Relaxed structures: Cmcm TiSi2(001) on I-42d CdSiAs2(110)

2 cells of TiSi2(001) on 1 of CdSiAs2(110), with [1-10] along [1-11]; the film is strained by −1.4% and −2.9% in the plane and +1.4% along its normal. The learned potential PET-MAD placed the film on the substrate, for up to three pairs of terminations. DFT then relaxed up to 6 Å on each side of the interface, with the rest of the substrate held and the rest of the film rigid, and the same atoms of each slab alone.

The strained slab of Cmcm TiSi2(001) alone (28 Si and 14 Ti atoms), relaxed in r2SCAN+rVV10:
42
Lattice="6.8707 0 0 -1.8043 6.6295 0 0 0 24" pbc="T T F"
Si 4.021 2.836 6.502
Si 3.119 6.15 6.502
Si 0.131 1.801 6.59
Si -0.771 5.115 6.59
Ti 2.53 0.664 6.662
Ti 1.628 3.979 6.662
Si 0.633 0.17 8.33
Si -0.269 3.485 8.33
Ti 5.12 1.333 8.396
Si 2.647 2.469 8.392
Ti 4.218 4.648 8.396
Si 1.745 5.784 8.392
Ti 2.521 0.66 10.204
Si 0.151 1.817 10.179
Si 4.136 2.85 10.198
Ti 1.619 3.975 10.204
Si -0.751 5.131 10.179
Si 3.234 6.165 10.198
Si 0.644 0.177 12.001
Ti 5.151 1.335 12.001
Si 2.625 2.465 12
Si -0.258 3.492 12.001
Ti 4.249 4.649 12.001
Si 1.723 5.779 12
Ti 2.508 0.658 13.762
Si 0.154 1.819 13.775
Si 4.148 2.85 13.774
Ti 1.606 3.972 13.762
Si -0.748 5.133 13.775
Si 3.246 6.165 13.774
Si 0.633 0.167 15.606
Ti 5.133 1.334 15.56
Si 2.64 2.468 15.566
Si -0.269 3.482 15.606
Ti 4.231 4.649 15.56
Si 1.738 5.783 15.566
Ti 2.517 0.66 17.301
Ti 1.615 3.975 17.301
Si 0.118 1.795 17.352
Si -0.784 5.11 17.352
Si 4.005 2.836 17.478
Si 3.103 6.151 17.478
